Relaxed structures: Fd-3m Si(100) on P21/c La2SiO5(10-1)

10 cells of Si(100) on 2 of La2SiO5(10-1), with [011] along [010]; the film is strained by +0.8% and −2.3% in the plane and +0.7% along its normal. The learned potential PET-MAD placed the film on the substrate, for up to three pairs of terminations. DFT then relaxed up to 6 Å on each side of the interface, with the rest of the substrate held and the rest of the film rigid, and the same atoms of each slab alone.

The strained slab of Fd-3m Si(100) alone (H20Si170), relaxed in r2SCAN+rVV10:
190
Lattice="7.5015 0 0 0 19.363 0 0 0 38.4" pbc="T T F"
Si 3.667 2.807 7.519
Si 1.034 10.616 7.527
Si 3.669 14.481 7.495
Si 1.036 18.318 7.499
Si 7.273 6.757 7.955
Si 5.03 6.663 8.104
Si 1.453 2.788 8.218
Si 3.248 10.655 8.214
Si 1.455 14.485 8.23
Si 3.25 18.311 8.23
Si 0.495 8.767 8.944
Si 0.56 0.771 8.964
Si 4.13 0.981 8.973
Si 4.206 4.639 8.952
Si 0.468 4.777 9
Si 4.237 8.673 9.007
Si 0.576 12.449 8.975
Si 4.146 12.668 8.963
Si 4.141 16.291 8.966
Si 0.563 16.505 8.966
Si 6.1 0.885 10.283
Si 6.106 12.548 10.284
Si 6.103 16.398 10.283
Si 6.085 4.682 10.395
Si 2.368 4.865 10.394
Si 2.333 8.565 10.391
Si 6.129 8.751 10.394
Si 2.343 0.923 10.508
Si 2.363 12.508 10.508
Si 2.352 16.397 10.509
Si 6.105 2.771 11.747
Si 6.104 6.716 11.694
Si 6.098 10.662 11.747
Si 6.113 14.472 11.687
Si 6.092 18.324 11.687
Si 2.356 2.903 11.758
Si 2.352 6.716 11.803
Si 2.347 10.527 11.757
Si 2.361 14.454 11.814
Si 2.342 18.34 11.813
Si 0.476 2.843 13.146
Si 4.227 2.843 13.146
Si 0.476 6.716 13.146
Si 4.227 6.716 13.146
Si 0.476 10.588 13.146
Si 4.227 10.588 13.146
Si 0.476 14.461 13.146
Si 4.227 14.461 13.146
Si 0.476 18.334 13.146
Si 4.227 18.334 13.146
Si 0.476 0.907 14.491
Si 4.227 0.907 14.491
Si 0.476 4.779 14.491
Si 4.227 4.779 14.491
Si 0.476 8.652 14.491
Si 4.227 8.652 14.491
Si 0.476 12.525 14.491
Si 4.227 12.525 14.491
Si 0.476 16.397 14.491
Si 4.227 16.397 14.491
Si 2.352 0.907 15.88
Si 6.103 0.907 15.88
Si 2.352 4.779 15.88
Si 6.103 4.779 15.88
Si 2.352 8.652 15.88
Si 6.103 8.652 15.88
Si 2.352 12.525 15.88
Si 6.103 12.525 15.88
Si 2.352 16.397 15.88
Si 6.103 16.397 15.88
Si 2.352 2.843 17.224
Si 6.102 2.843 17.224
Si 2.352 6.716 17.224
Si 6.102 6.716 17.224
Si 2.352 10.588 17.224
Si 6.102 10.588 17.224
Si 2.352 14.461 17.224
Si 6.102 14.461 17.224
Si 2.352 18.334 17.224
Si 6.102 18.334 17.224
Si 0.476 2.843 18.614
Si 4.227 2.843 18.614
Si 0.476 6.716 18.614
Si 4.227 6.716 18.614
Si 0.476 10.588 18.614
Si 4.227 10.588 18.614
Si 0.476 14.461 18.614
Si 4.227 14.461 18.614
Si 0.476 18.334 18.614
Si 4.227 18.334 18.614
Si 0.476 0.907 19.959
Si 4.227 0.907 19.959
Si 0.476 4.779 19.959
Si 4.227 4.779 19.959
Si 0.476 8.652 19.959
Si 4.227 8.652 19.959
Si 0.476 12.525 19.959
Si 4.227 12.525 19.959
Si 0.476 16.397 19.959
Si 4.227 16.397 19.959
Si 2.352 0.907 21.348
Si 6.103 0.907 21.348
Si 2.352 4.779 21.348
Si 6.103 4.779 21.348
Si 2.352 8.652 21.348
Si 6.103 8.652 21.348
Si 2.352 12.525 21.348
Si 6.103 12.525 21.348
Si 2.352 16.397 21.348
Si 6.103 16.397 21.348
Si 2.352 2.843 22.692
Si 6.102 2.843 22.692
Si 2.352 6.716 22.692
Si 6.102 6.716 22.692
Si 2.352 10.588 22.692
Si 6.102 10.588 22.692
Si 2.352 14.461 22.692
Si 6.102 14.461 22.692
Si 2.352 18.334 22.692
Si 6.102 18.334 22.692
Si 0.476 2.843 24.082
Si 4.227 2.843 24.082
Si 0.476 6.716 24.082
Si 4.227 6.716 24.082
Si 0.476 10.588 24.082
Si 4.227 10.588 24.082
Si 0.476 14.461 24.082
Si 4.227 14.461 24.082
Si 0.476 18.334 24.082
Si 4.227 18.334 24.082
Si 0.478 0.908 25.422
Si 4.229 0.908 25.422
Si 0.478 4.781 25.422
Si 4.229 4.781 25.422
Si 0.478 8.653 25.422
Si 4.229 8.653 25.422
Si 0.478 12.526 25.422
Si 4.229 12.526 25.422
Si 0.478 16.398 25.422
Si 4.229 16.398 25.422
Si 2.354 0.883 26.81
Si 6.105 0.883 26.81
Si 2.354 4.756 26.81
Si 6.105 4.756 26.81
Si 2.354 8.628 26.81
Si 6.105 8.628 26.81
Si 2.354 12.501 26.81
Si 6.105 12.501 26.81
Si 2.354 16.374 26.81
Si 6.105 16.374 26.81
Si 2.353 2.817 28.149
Si 6.104 2.817 28.149
Si 2.353 6.69 28.149
Si 6.104 6.69 28.149
Si 2.353 10.562 28.149
Si 6.104 10.562 28.149
Si 2.353 14.435 28.149
Si 6.104 14.435 28.149
Si 2.353 18.307 28.149
Si 6.104 18.307 28.149
Si 0.478 3.147 29.474
Si 4.229 3.147 29.474
Si 0.478 7.019 29.474
Si 4.229 7.019 29.474
Si 0.478 10.892 29.474
Si 4.229 10.892 29.474
Si 0.478 14.764 29.474
Si 4.229 14.764 29.474
Si 0.478 18.637 29.474
Si 4.229 18.637 29.474
H 0.474 0.735 29.725
H 4.224 0.735 29.725
H 0.474 4.608 29.725
H 4.224 4.608 29.725
H 0.474 8.48 29.725
H 4.224 8.48 29.725
H 0.474 12.353 29.725
H 4.224 12.353 29.725
H 0.474 16.226 29.725
H 4.224 16.226 29.725
H 0.482 2.547 30.832
H 4.233 2.547 30.832
H 0.482 6.42 30.832
H 4.233 6.42 30.832
H 0.482 10.293 30.832
H 4.233 10.293 30.832
H 0.482 14.165 30.832
H 4.233 14.165 30.832
H 0.482 18.038 30.832
H 4.233 18.038 30.832
